Relaxed point defects in NaGa3Ag2Mg2S8 (P2)

Each is one defect in a periodic cell, named by the atoms that it adds and removes. Nearby atoms may have rearranged, and its site needn't be the most stable one. Unless it was free, the lattice is the bulk crystal's, which may come from another functional.

S in place of one Mg atom (Ag8Ga12Mg7Na4S33, charge -4), loosely relaxed in r2SCAN:
64
Lattice="11.6528 0 -0.0227 5.8264 10.6624 -0.0113 5.7628 0 11.4496" pbc="T T T"
Ga 5.869 5.263 0.002
Na 11.637 10.025 0.025
Ga 8.528 2.514 0.066
Ga 11.779 5.427 0.253
S 13.058 7.564 0.868
S 4.464 4.012 1.215
S 7.294 1.109 1.372
S 1.821 1.444 1.445
S 9.769 3.815 1.354
S 7.103 6.566 1.413
S 16.124 9.614 1.732
S 9.983 9.22 1.851
S 13.328 6.149 2.423
Ag 11.667 2.741 2.639
Ag 5.843 2.607 2.791
Mg 8.578 5.216 2.892
Mg 17.418 7.967 2.937
Ga 8.666 10.653 2.918
Ga 14.475 10.651 2.86
Mg 11.743 7.907 2.97
S 9.838 1.514 4.182
S 7.289 9.397 4.186
S 13.178 9.439 4.203
S 4.059 1.465 4.251
S 10.194 6.461 4.339
S 16.213 6.442 4.353
S 13.01 3.941 4.465
S 7.201 3.927 4.556
Ga 11.587 5.227 5.648
Na 5.828 0.23 5.732
Na 11.579 0.22 5.655
Ga 14.497 2.733 5.66
Ag 14.651 7.944 5.654
Ga 8.691 2.627 5.756
Ga 17.451 5.332 5.774
Ag 8.701 8.007 5.773
S 10.155 3.95 6.986
S 15.97 3.962 6.99
S 12.886 6.508 7.022
S 13.346 1.464 7.157
S 18.817 6.475 7.185
S 7.539 1.467 7.315
S 10.157 9.437 7.291
S 15.932 9.456 7.257
Ga 14.559 0.038 8.483
Mg 14.45 5.296 8.497
Mg 17.371 7.971 8.496
Mg 11.704 8.052 8.502
Ag 11.563 2.55 8.608
Mg 8.8 5.272 8.613
Ga 14.61 10.656 8.597
Ag 17.454 2.757 8.777
S 19.079 9.317 9.593
S 15.927 6.585 9.783
S 13.172 9.421 9.793
S 15.631 1.45 9.97
S 10.448 6.544 9.95
S 10.101 1.171 10.09
S 7.583 3.915 10.148
S 13.039 3.965 10.152
Ag 20.944 8.381 11.223
Na 17.484 0.205 11.37
Ga 8.922 2.622 11.424
Ag 14.602 7.969 11.413

S in place of one Mg atom (Ag8Ga12Mg7Na4S33, charge +1, atomic moments summing to 0.7 μB), loosely relaxed in r2SCAN:
64
Lattice="11.6528 0 -0.0227 5.8264 10.6624 -0.0113 5.7628 0 11.4496" pbc="T T T"
Ag 8.882 8.042 0.116
S 4.371 3.999 1.212
S 10.207 4.008 1.208
S 13.071 6.438 1.325
S 7.549 1.553 1.398
S 7.15 6.537 1.406
S 1.721 1.414 1.451
S 15.882 9.352 1.591
S 10.243 9.645 1.713
Ga 8.807 0.163 2.671
Ag 11.64 2.628 2.84
Ag 5.823 2.694 2.841
Mg 8.702 5.226 2.843
Mg 14.547 5.235 2.848
Mg 17.472 8.028 2.83
S 11.629 8.556 2.83
Ga 2.82 0.167 3.028
S 13.045 9.591 3.929
S 7.421 9.339 4.089
S 9.889 1.421 4.249
S 4.083 1.563 4.296
S 10.208 6.404 4.341
S 16.13 6.528 4.265
S 7.234 3.989 4.506
S 13.06 3.999 4.485
Ag 14.46 7.969 5.635
Na 11.631 0.002 5.699
Ga 8.676 2.652 5.745
Ga 11.548 5.28 5.724
Ga 17.422 5.323 5.712
Na 5.661 0.075 5.78
Ga 14.488 2.72 5.776
Ag 8.784 7.917 5.785
S 10.115 3.957 7.007
S 15.938 4.061 6.986
S 12.876 6.548 7.082
S 18.71 6.531 7.121
S 7.475 1.379 7.178
S 13.308 1.42 7.183
S 15.812 9.35 7.264
S 10.064 9.352 7.398
Ag 5.783 2.632 8.531
Mg 17.387 8.036 8.53
Ga 14.519 0.003 8.562
Ag 11.626 2.628 8.609
Mg 8.68 5.312 8.58
Mg 14.507 5.4 8.571
Mg 11.64 8.03 8.609
Ga 14.511 10.635 8.568
S 18.978 9.351 9.731
S 15.729 1.435 9.929
S 13.235 9.325 9.869
S 9.888 1.404 9.958
S 10.318 6.517 10.011
S 18.9 3.963 10.145
S 16.14 6.556 10.056
S 13.09 4.051 10.158
Na 11.726 0.122 11.326
Na 5.755 0.011 11.421
Ga 8.703 2.656 11.417
Ga 14.561 2.724 11.356
Ga 11.612 5.324 11.429
Ga 17.469 5.298 11.417
Ag 20.303 7.952 11.351

S in place of one Mg atom (Ag8Ga12Mg7Na4S33, charge -1, atomic moments summing to 0.7 μB), loosely relaxed in r2SCAN:
64
Lattice="11.6528 0 -0.0227 5.8264 10.6624 -0.0113 5.7628 0 11.4496" pbc="T T T"
Na 0.062 0.016 0.036
Ga 5.856 5.247 0.009
Ag 8.808 8.051 0.041
Na 5.799 0.014 0.083
Ga 3.015 2.687 0.085
S 12.709 6.936 0.847
S 10.22 4.05 1.168
S 4.385 4.065 1.245
S 7.153 6.521 1.392
S 1.775 1.399 1.476
S 7.554 1.48 1.457
S 15.95 9.395 1.653
S 10.143 9.311 1.76
S 13.299 5.832 2.464
Ag 5.786 2.703 2.846
Ag 11.756 2.71 2.785
Ga 8.746 0.052 2.855
Mg 8.725 5.288 2.85
Mg 17.434 7.931 2.893
Ga 8.749 10.64 2.907
Mg 11.76 7.953 2.999
S 7.339 9.359 4.089
S 13.242 9.453 4.116
S 9.944 1.529 4.184
S 4.11 1.432 4.277
S 10.321 6.467 4.337
S 16.18 6.462 4.328
S 7.292 4.007 4.5
S 13.025 3.912 4.615
Na 11.636 0.124 5.657
Ga 8.716 2.651 5.718
Ga 14.547 2.654 5.724
Ga 17.462 5.346 5.716
Ag 8.71 7.999 5.716
Ag 14.696 7.999 5.655
Na 5.779 0.024 5.756
Ga 11.61 5.229 5.775
S 10.112 3.972 7.032
S 16.002 3.979 6.971
S 12.908 6.57 7.073
S 7.518 1.418 7.191
S 13.361 1.411 7.214
S 18.787 6.515 7.165
S 15.921 9.463 7.314
S 10.058 9.35 7.392
Mg 14.453 5.265 8.44
Mg 17.433 8.054 8.498
Ga 8.722 0.022 8.599
Ga 14.532 0.001 8.584
Ag 5.809 2.621 8.59
Ag 11.629 2.598 8.596
Mg 8.702 5.283 8.619
Mg 11.65 8.018 8.581
S 15.99 6.559 9.839
S 13.198 9.374 9.803
S 18.945 9.414 9.794
S 9.904 1.435 10.004
S 15.758 1.398 9.983
S 10.351 6.497 10.006
S 13.114 3.998 10.166
S 18.923 3.983 10.195
Ga 17.293 5.292 11.159
Ag 20.562 8.17 11.27
Ga 14.537 2.653 11.41

S in place of one Mg atom (Ag8Ga12Mg7Na4S33, charge -3, atomic moments summing to 0.7 μB), loosely relaxed in r2SCAN:
64
Lattice="11.6528 0 -0.0227 5.8264 10.6624 -0.0113 5.7628 0 11.4496" pbc="T T T"
Ga 3.104 2.676 0.026
Ga 5.865 5.238 0.004
Na 11.642 10.262 0.034
Ga 8.638 2.594 0.054
Ga 11.72 5.423 0.082
S 12.952 7.433 0.677
S 4.45 4.025 1.248
S 9.955 3.919 1.309
S 7.403 1.237 1.406
S 7.123 6.542 1.397
S 1.805 1.456 1.47
S 16.105 9.552 1.703
S 10.033 9.261 1.821
S 13.112 5.937 2.215
Ag 11.652 2.659 2.746
Ag 5.829 2.63 2.825
Mg 8.64 5.241 2.888
Mg 11.73 7.847 2.899
Mg 17.453 7.959 2.923
Ga 14.512 10.641 2.85
Ga 8.694 10.661 2.921
S 13.204 9.35 4.111
S 9.851 1.469 4.224
S 7.313 9.402 4.168
S 4.076 1.461 4.277
S 16.211 6.461 4.334
S 10.218 6.474 4.377
S 12.982 3.926 4.51
S 7.235 3.957 4.548
Na 5.846 0.115 5.68
Na 11.587 0.154 5.71
Ga 14.5 2.724 5.675
Ga 11.586 5.224 5.709
Ag 14.676 7.937 5.656
Ga 8.695 2.639 5.762
Ga 17.458 5.357 5.75
Ag 8.705 8.023 5.786
S 10.118 3.962 7.033
S 15.985 3.978 6.966
S 12.902 6.515 7.056
S 13.355 1.458 7.175
S 18.805 6.49 7.199
S 7.512 1.44 7.272
S 10.142 9.442 7.318
S 15.903 9.424 7.315
Ga 14.568 0.059 8.51
Mg 14.473 5.279 8.496
Mg 11.68 8.043 8.515
Mg 17.39 7.985 8.541
Ag 11.586 2.559 8.612
Ga 14.566 10.657 8.608
Ag 17.481 2.743 8.689
Mg 8.745 5.284 8.656
S 19.042 9.382 9.633
S 13.168 9.388 9.812
S 15.977 6.53 9.854
S 15.684 1.469 9.975
S 10.435 6.524 9.964
S 10.003 1.271 10.06
S 7.431 3.986 10.24
S 13.075 3.97 10.152
Ag 20.907 8.358 11.204
Na 5.844 0.171 11.414
Ag 14.611 7.992 11.428

S in place of one Ga atom (Ag8Ga11Mg8Na4S33, charge +1), relaxed in r2SCAN:
64
Lattice="11.6528 0 -0.0227 5.8264 10.6624 -0.0113 5.7628 0 11.4496" pbc="T T T"
Na 11.688 0.203 -0.014
Ag 14.645 8.105 0.014
Na 5.713 0.033 0.118
S 4.376 4.026 1.168
S 10.164 4.063 1.167
S 7.54 1.495 1.428
S 1.697 1.692 1.396
S 7.133 6.488 1.387
S 12.984 6.546 1.376
S 16.003 9.488 1.653
S 9.861 9.204 1.775
Ga 8.736 0.087 2.836
Ag 11.599 2.71 2.784
Mg 8.719 5.249 2.846
Mg 14.526 5.18 2.8
Mg 5.702 7.874 2.774
Ag 5.848 2.692 2.86
Mg 11.718 7.904 2.948
S 8.567 10.238 2.952
S 13.139 9.48 4.013
S 7.557 8.925 4.147
S 9.933 1.502 4.235
S 4.131 1.56 4.235
S 10.334 6.453 4.312
S 16.078 6.488 4.273
S 7.268 4.023 4.502
S 13.082 3.989 4.493
Na 17.498 10.61 5.541
Ag 14.502 8.082 5.649
Na 5.773 0.118 5.725
Ga 14.557 2.662 5.727
Ga 17.406 5.307 5.696
Ga 8.729 2.679 5.75
Ga 11.656 5.283 5.757
Ag 8.925 7.779 6.005
S 10.14 4.043 6.998
S 15.951 4.047 6.979
S 13.3 1.384 7.11
S 12.922 6.591 7.11
S 18.675 6.559 7.111
S 7.508 1.466 7.194
S 15.889 9.423 7.287
S 10.072 9.446 7.388
Ag 11.651 2.623 8.533
Ga 14.474 0.038 8.592
Ga 8.738 0.06 8.558
Ag 5.799 2.682 8.579
Mg 8.712 5.412 8.552
Mg 14.52 5.38 8.559
Mg 11.641 8.087 8.594
Mg 17.423 8.113 8.567
S 18.952 9.436 9.85
S 13.168 9.484 9.808
S 15.701 1.485 9.911
S 9.921 1.471 9.955
S 10.307 6.603 10.028
S 16.124 6.607 10.026
S 13.077 4.046 10.13
S 18.899 4.133 10.076
Ga 8.646 2.743 11.331
Ag 14.391 7.939 11.32
Ga 14.502 2.697 11.375
Ga 11.588 5.31 11.382
Ga 17.441 5.349 11.397

S in place of one Ga atom (Ag8Ga11Mg8Na4S33, charge +2, atomic moments summing to 0.7 μB), relaxed in r2SCAN:
64
Lattice="11.6528 0 -0.0227 5.8264 10.6624 -0.0113 5.7628 0 11.4496" pbc="T T T"
Na 11.72 0.214 -0.016
Ag 14.676 8.12 0.029
Na 5.775 0.021 0.084
S 4.397 4.04 1.186
S 10.188 4.02 1.15
S 7.536 1.5 1.443
S 13.3 1.831 1.407
S 7.175 6.495 1.4
S 13.002 6.547 1.371
S 16.03 9.515 1.66
S 9.92 9.215 1.765
Ga 8.732 0.077 2.834
Ag 11.515 2.708 2.803
Mg 14.543 5.21 2.81
Mg 5.736 7.896 2.768
Ag 5.815 2.643 2.89
Mg 8.716 5.197 2.85
S 8.637 10.307 2.874
Mg 11.749 7.868 2.974
S 13.142 9.48 4.019
S 7.616 9.097 4.118
S 4.074 1.475 4.198
S 9.903 1.509 4.259
S 10.316 6.432 4.303
S 16.094 6.522 4.271
S 7.231 3.987 4.501
S 13.068 3.979 4.477
Na 17.469 10.63 5.564
Na 5.781 0.115 5.729
Ga 14.503 2.632 5.722
Ga 17.392 5.31 5.689
Ag 14.495 8.083 5.657
Ga 8.702 2.684 5.784
Ga 11.635 5.276 5.765
Ag 8.885 7.805 5.948
S 15.936 4.009 6.94
S 10.126 4.038 7.014
S 13.282 1.371 7.131
S 12.917 6.58 7.099
S 18.672 6.562 7.09
S 7.496 1.457 7.219
S 15.88 9.421 7.296
S 10.07 9.431 7.361
Mg 14.513 5.357 8.544
Ga 8.726 0.045 8.569
Ga 14.484 0.01 8.586
Ag 11.626 2.609 8.555
Ag 17.43 2.678 8.554
Mg 8.712 5.435 8.558
Mg 11.633 8.078 8.586
Mg 17.421 8.104 8.562
S 18.974 9.399 9.84
S 13.163 9.464 9.817
S 15.704 1.455 9.91
S 9.906 1.448 9.992
S 10.318 6.603 10.043
S 16.117 6.596 10.027
S 13.079 4.036 10.137
S 18.895 4.129 10.072
Ga 8.682 2.801 11.32
Ag 14.43 7.965 11.33
Ga 14.49 2.662 11.356
Ga 11.613 5.325 11.394
Ga 17.457 5.359 11.395

Na in place of one S atom (Ag8Ga12Mg8Na5S31, charge +1), loosely relaxed in r2SCAN:
64
Lattice="11.6528 0 -0.0227 5.8264 10.6624 -0.0113 5.7628 0 11.4496" pbc="T T T"
Ga 5.854 5.346 0.015
Ag 14.476 7.802 0.166
Ga 2.684 2.481 0.339
Na 12.263 0.463 0.724
S 10.224 4.022 1.199
S 4.376 4.085 1.222
S 7.576 1.457 1.431
S 7.202 6.561 1.411
S 12.897 6.475 1.482
S 10.086 9.439 1.607
S 16.025 9.465 1.596
Ag 5.937 2.835 2.743
Ga 8.757 0.057 2.826
Mg 8.771 5.313 2.848
Mg 14.652 5.339 2.818
Mg 5.864 8.011 2.847
Mg 11.655 8.054 2.84
Ag 11.501 2.918 3.005
Ga 9.016 10.485 3.198
S 13.219 9.423 4.02
S 7.332 9.478 4.119
S 4.161 1.573 4.19
S 9.957 1.431 4.271
S 10.341 6.578 4.311
S 16.209 6.579 4.31
S 13.169 4.052 4.432
S 7.332 4.045 4.499
Na 5.852 0.113 5.701
Ga 14.575 2.721 5.712
Ga 11.651 5.335 5.7
Ga 5.859 5.357 5.742
Ag 14.632 8.128 5.657
Ga 8.747 2.681 5.755
Ag 8.756 8.067 5.77
Na 17.367 10.655 5.833
S 16.022 4.036 6.947
S 10.193 4.051 6.965
S 13.31 1.511 7.137
S 13.036 6.523 7.052
S 18.79 6.596 7.127
S 7.531 1.472 7.205
S 10.132 9.459 7.389
S 15.817 9.364 7.501
Ga 14.515 0.146 8.494
Mg 11.81 8.032 8.458
Ag 11.601 2.673 8.643
Ag 5.912 2.773 8.642
Mg 14.589 5.319 8.583
Mg 8.747 5.359 8.621
Mg 17.496 8.076 8.628
Ga 8.714 0.126 8.705
S 19.127 9.422 9.813
S 15.794 1.505 9.939
S 13.044 9.564 9.919
S 9.842 1.57 10.031
S 10.394 6.647 10.016
S 16.131 6.597 10.045
S 13.114 4.057 10.204
S 18.968 4.122 10.193
Na 22.011 9.543 10.402
Na 11.598 0.112 11.364
Ga 14.543 2.678 11.411
Ga 17.464 5.32 11.365
Ag 14.471 8.039 11.36

Na in place of one S atom (Ag8Ga12Mg8Na5S31, charge +3), relaxed in r2SCAN:
64
Lattice="11.6528 0 -0.0227 5.8264 10.6624 -0.0113 5.7628 0 11.4496" pbc="T T T"
Ag 8.708 8.12 0.04
Na 17.344 10.499 0.068
S 10.125 3.857 1.101
S 4.378 4.041 1.126
S 7.454 1.247 1.292
S 1.56 1.502 1.333
S 7.142 6.518 1.364
S 10.087 9.499 1.665
S 15.72 9.182 1.819
Ag 6.048 2.751 2.629
Ga 2.756 0.136 2.688
Na 13.758 7.335 2.714
Mg 8.696 5.23 2.752
Ga 8.561 0.033 2.903
Ag 11.624 2.647 2.885
Mg 5.851 7.923 2.907
Mg 15.308 4.23 3.416
Mg 10.759 8.784 3.819
S 7.412 9.407 4.018
S 3.973 1.714 4.075
S 10.397 6.414 4.095
S 9.811 1.49 4.172
S 13.027 9.488 4.248
S 16.122 6.396 4.297
S 7.241 3.993 4.462
S 13.065 3.984 4.475
Na 11.552 0.04 5.569
Ag 8.714 7.885 5.625
Ga 8.701 2.684 5.742
Ga 11.606 5.326 5.676
Ag 14.601 8.056 5.742
Na 5.786 0.624 5.778
Ga 14.417 2.614 5.795
Ga 5.798 5.265 5.778
S 10.166 4.034 6.92
S 15.958 3.944 6.991
S 12.912 6.58 6.997
S 18.755 6.53 7.07
S 10.152 9.431 7.052
S 13.238 1.353 7.167
S 15.889 9.479 7.333
S 7.529 1.655 7.373
Mg 14.403 5.315 8.443
Mg 11.668 8.121 8.425
Ga 20.401 10.599 8.376
Ag 11.565 2.656 8.548
Mg 8.769 5.377 8.493
Mg 17.408 8.023 8.46
Ga 8.678 0.049 8.605
Ag 17.5 2.889 8.877
S 19.104 9.263 9.63
S 13.132 9.419 9.793
S 15.764 1.336 9.864
S 10.424 6.545 9.903
S 15.963 6.574 9.912
S 9.922 1.43 9.987
S 13.094 3.961 10.122
S 19.054 4.303 10.319
Ga 16.919 4.807 10.8
Ag 20.799 8.297 11.108
Na 17.403 10.457 11.238
Ga 14.445 2.481 11.309
Ga 11.673 5.318 11.349
Ga 8.711 2.631 11.418

Na in place of one S atom (Ag8Ga12Mg8Na5S31, charge -1), loosely relaxed in r2SCAN:
64
Lattice="11.6528 0 -0.0227 5.8264 10.6624 -0.0113 5.7628 0 11.4496" pbc="T T T"
Ga 8.841 2.603 0.028
Ga 11.573 5.279 -0.013
Ga 2.842 2.784 0.069
Na 11.778 0.033 0.298
S 10.218 3.947 1.292
S 4.372 4.156 1.253
S 7.107 6.53 1.373
S 12.85 6.556 1.388
S 7.601 1.373 1.485
S 9.994 9.416 1.467
S 13.361 1.738 1.685
S 15.884 9.08 1.654
Mg 15.244 6.469 2.027
Ga 3.027 0.142 2.808
Ag 5.816 2.664 2.788
Mg 8.713 5.285 2.795
Mg 11.48 8.07 2.79
Ga 14.599 10.601 2.887
Mg 6.078 8.125 2.971
Ag 12.26 2.994 3.95
S 13.223 9.236 4.015
S 18.98 9.745 4.072
S 9.953 1.477 4.211
S 10.011 6.747 4.223
S 4.413 1.196 4.252
S 16.275 6.676 4.311
S 7.274 4.002 4.449
Na 14.174 5.153 4.938
Ga 11.322 5.03 5.219
Ga 14.292 2.283 5.32
Ga 8.641 2.589 5.721
Ga 5.825 5.272 5.741
Ag 8.504 8.185 5.685
Na 11.66 10.356 5.829
Na 11.615 0.229 5.909
Ag 14.38 8.089 5.965
S 15.93 3.968 6.778
S 9.957 3.993 6.972
S 12.846 6.328 7.024
S 18.691 6.579 7.126
S 7.383 1.387 7.172
S 13.501 1.416 7.376
S 15.84 9.473 7.438
S 9.979 9.206 7.469
Ag 11.547 2.605 8.412
Mg 14.499 5.168 8.449
Ag 17.291 2.663 8.511
Mg 11.686 7.894 8.512
Mg 8.619 5.308 8.561
Mg 17.348 8.012 8.608
Ga 8.597 0.082 8.654
Ga 20.387 10.593 8.687
S 13.022 9.435 9.804
S 18.882 9.381 9.856
S 9.788 1.562 10.005
S 10.336 6.442 9.996
S 16.026 6.445 9.974
S 15.842 1.312 10.099
S 13.113 3.883 10.183
S 18.826 4.045 10.168
Ag 20.29 7.888 11.187
Ag 14.437 7.987 11.309
Na 11.543 0.177 11.431
Ga 11.685 5.218 11.373

Na in place of one S atom (Ag8Ga12Mg8Na5S31, charge -3), loosely relaxed in r2SCAN:
64
Lattice="11.6528 0 -0.0227 5.8264 10.6624 -0.0113 5.7628 0 11.4496" pbc="T T T"
Na 0.293 0.076 0.053
Ga 8.739 2.641 0.058
Ga 5.883 5.485 0.133
Ga 3.581 2.324 0.63
S 10.159 3.997 1.275
S 12.752 6.627 1.271
S 7.358 6.727 1.377
S 7.511 1.414 1.543
S 15.993 9.199 1.597
S 9.982 9.664 1.583
S 4.355 4.947 1.671
S 13.118 1.605 1.913
Ag 5.48 2.781 2.645
Mg 14.885 7.135 2.559
Na 13.669 4.205 2.683
Mg 11.337 8.031 2.671
Ga 14.553 10.569 2.788
Mg 8.707 5.31 2.876
Mg 6.128 8.089 2.998
Ga 2.86 0.193 3.076
Ag 11.391 2.859 3.504
S 13.349 8.908 3.809
S 4.329 1.345 4.343
S 10.141 6.668 4.269
S 7.403 9.522 4.33
S 9.749 1.203 4.385
S 7.219 3.99 4.446
S 16.384 6.838 4.56
Ga 11.406 4.795 5.194
Ga 14.498 3.032 5.357
Na 11.669 10.206 5.489
Ga 8.49 2.547 5.774
Ga 5.886 5.326 5.834
Ag 8.699 8.011 5.892
Na 11.701 0.247 5.977
Ag 14.344 7.687 6.054
S 12.719 6.074 6.946
S 9.91 3.869 6.97
S 16.15 4.001 7.013
S 7.224 1.206 7.071
S 15.84 9.28 7.23
S 13.531 1.674 7.277
S 18.856 6.475 7.275
S 10.097 9.4 7.444
Mg 14.429 5.065 8.448
Mg 11.619 7.791 8.38
Ga 14.429 10.558 8.436
Ag 11.52 2.416 8.506
Mg 17.381 7.969 8.541
Ga 14.536 0.101 8.576
Ag 5.907 2.656 8.708
Mg 8.639 5.047 8.748
S 9.646 1.378 9.747
S 13.1 9.2 9.661
S 18.9 9.452 9.727
S 16.01 6.431 9.917
S 10.335 6.458 9.967
S 15.757 1.385 10.113
S 12.972 3.971 10.334
S 18.935 3.883 10.405
Ag 20.285 7.935 11.133
Na 11.514 0.244 11.286
Ga 17.369 5.216 11.291
Ag 14.711 8.161 11.324

Na in place of one S atom (Ag8Ga12Mg8Na5S31, charge +2, atomic moments summing to 0.5 μB), relaxed in r2SCAN:
64
Lattice="11.6528 0 -0.0227 5.8264 10.6624 -0.0113 5.7628 0 11.4496" pbc="T T T"
Na 11.664 10.652 0.025
Ag 14.525 7.902 0.269
Na 12.181 0.736 0.505
S 10.247 4.008 1.174
S 4.396 4.075 1.209
S 7.569 1.468 1.439
S 7.191 6.538 1.431
S 12.933 6.464 1.465
S 16.097 9.557 1.601
S 10.013 9.355 1.688
Ga 8.759 0.064 2.829
Ag 5.888 2.731 2.796
Mg 14.629 5.305 2.836
Mg 5.851 8.014 2.848
Mg 8.77 5.283 2.854
Mg 11.667 8.009 2.856
Ag 11.319 3.014 3.138
Ga 8.996 10.276 3.377
S 13.211 9.425 4.004
S 4.064 1.52 4.146
S 9.908 1.424 4.33
S 10.347 6.535 4.317
S 16.18 6.559 4.273
S 18.922 9.365 4.256
S 13.154 4.022 4.437
S 7.302 4.024 4.49
Ag 14.613 8.11 5.626
Na 5.87 0.169 5.679
Ga 14.56 2.684 5.716
Ga 11.667 5.326 5.716
Ga 5.843 5.363 5.71
Ga 8.712 2.701 5.783
Ag 8.845 8.038 5.813
Na 11.504 0.032 5.898
S 16.015 4.03 6.912
S 10.182 4.068 6.977
S 13.054 6.52 7.053
S 18.765 6.604 7.104
S 13.321 1.493 7.169
S 7.518 1.492 7.254
S 10.184 9.469 7.401
S 15.791 9.323 7.49
Ga 14.524 0.109 8.503
Mg 8.792 5.482 8.547
Mg 11.871 8.044 8.472
Ag 11.627 2.725 8.605
Ag 17.462 2.741 8.584
Mg 14.618 5.32 8.56
Mg 17.505 8.084 8.619
Ga 8.7 0.089 8.665
S 19.136 9.402 9.83
S 9.952 1.482 10.008
S 15.789 1.487 9.964
S 16.145 6.6 10.044
S 10.415 6.673 10.035
S 13.069 9.595 9.962
S 18.963 4.168 10.078
S 13.132 4.063 10.178
Na 22.051 9.54 10.387
Ga 14.524 2.676 11.409
Ga 8.686 2.77 11.39
Ga 17.465 5.343 11.373
Ga 11.66 5.366 11.433
Ag 14.446 8.008 11.365

Na in place of one S atom (Ag8Ga12Mg8Na5S31, charge -2, atomic moments summing to 0.7 μB), loosely relaxed in r2SCAN:
64
Lattice="11.6528 0 -0.0227 5.8264 10.6624 -0.0113 5.7628 0 11.4496" pbc="T T T"
Ga 8.741 2.642 0.021
Na 0.214 0.233 0.145
Ga 5.812 5.401 0.16
Ga 3.896 1.936 0.983
S 12.673 6.719 1.133
S 10.178 4.019 1.192
S 7.296 6.657 1.384
S 7.545 1.347 1.477
Na 13.339 4.097 1.481
S 16.025 9.18 1.589
S 9.996 9.623 1.637
S 4.297 4.769 1.686
S 13.215 1.515 2.066
Mg 14.841 7.009 2.511
Mg 11.413 8.033 2.725
Ag 5.668 2.705 2.809
Mg 8.733 5.264 2.821
Ga 14.658 10.62 2.784
Mg 6.111 8.067 2.981
Ga 2.906 0.042 3.211
S 13.408 8.975 3.81
Ag 12.343 2.916 4.073
S 9.924 1.494 4.181
S 10.226 6.552 4.253
S 7.233 4.006 4.44
S 7.455 9.356 4.406
S 4.339 1.277 4.48
S 16.318 6.853 4.525
Ga 11.548 4.928 5.405
Ga 14.45 2.645 5.551
Na 11.842 10.217 5.621
Ga 8.614 2.597 5.718
Ga 5.799 5.305 5.74
Na 11.61 0.172 5.815
Ag 8.767 7.802 5.945
Ag 14.385 7.858 6.031
S 15.901 4.03 6.87
S 9.977 3.931 6.98
S 12.738 6.277 7.006
S 7.317 1.351 7.076
S 18.734 6.415 7.23
S 13.39 1.494 7.317
S 15.789 9.456 7.305
S 10.093 9.361 7.39
Mg 17.327 8.007 8.45
Ag 17.345 2.689 8.514
Mg 14.337 5.152 8.477
Mg 11.594 7.884 8.512
Ga 8.586 0.064 8.577
Ag 11.483 2.49 8.592
Ga 20.368 10.655 8.573
Mg 8.592 5.081 8.729
S 18.922 9.333 9.689
S 13.01 9.4 9.737
S 15.822 6.62 9.836
S 9.602 1.541 9.929
S 15.722 1.372 10.041
S 10.311 6.425 9.99
S 18.675 4 10.221
S 12.955 3.957 10.316
Ga 17.157 5.368 11.13
Na 11.554 0.106 11.208
Ag 20.345 7.949 11.184
Ag 14.507 8.263 11.402

Na in place of one Ga atom (Ag8Ga11Mg8Na5S32, charge -2), relaxed in r2SCAN:
64
Lattice="11.6528 0 -0.0227 5.8264 10.6624 -0.0113 5.7628 0 11.4496" pbc="T T T"
Ga 5.826 5.343 -0.008
Na 11.652 5.395 -0.023
Ga 8.626 2.629 0.073
Ag 14.608 8.036 0.051
S 4.402 4.008 1.232
S 9.917 3.943 1.332
S 7.375 1.274 1.4
S 1.803 1.456 1.435
S 7.081 6.595 1.409
S 13.19 6.667 1.627
S 10.057 9.254 1.716
S 15.959 9.515 1.653
Ag 11.654 2.695 2.658
Ag 5.855 2.638 2.838
Mg 8.642 5.304 2.845
Ga 8.734 10.654 2.838
Ga 8.679 0.048 2.873
Mg 14.609 5.298 2.87
Mg 11.752 8.011 2.93
Mg 17.426 8.062 2.854
S 7.347 9.406 4.094
S 4.085 1.456 4.233
S 9.889 1.532 4.185
S 13.16 9.509 4.177
S 10.3 6.508 4.28
S 16.182 6.523 4.336
S 13.095 3.965 4.444
S 7.238 4.004 4.495
Na 11.625 0.172 5.617
Ga 14.535 2.648 5.701
Ga 8.707 2.668 5.719
Ga 11.61 5.289 5.654
Ag 8.723 8.001 5.706
Ag 14.546 8.021 5.694
Na 5.78 0.176 5.794
Ga 17.453 5.295 5.752
S 10.165 4.013 6.941
S 15.956 3.981 6.96
S 12.88 6.535 7.052
S 18.763 6.526 7.11
S 13.326 1.446 7.181
S 7.521 1.52 7.241
S 15.908 9.506 7.224
S 10.069 9.407 7.326
Mg 14.434 5.303 8.529
Mg 17.316 8.013 8.474
Mg 11.642 8.065 8.546
Ga 8.736 0.043 8.554
Ag 11.578 2.641 8.578
Mg 8.754 5.317 8.582
Ga 20.333 10.651 8.559
Ag 17.419 2.702 8.725
S 19.02 9.246 9.687
S 15.879 6.653 9.764
S 13.122 9.498 9.756
S 10.041 1.282 10.013
S 15.616 1.461 9.977
S 10.338 6.591 10.013
S 7.499 3.943 10.097
S 13.01 4.004 10.202
Ga 8.799 2.635 11.349
Na 17.418 0.162 11.421
Ag 14.515 8.038 11.36
Na 17.414 10.329 11.42
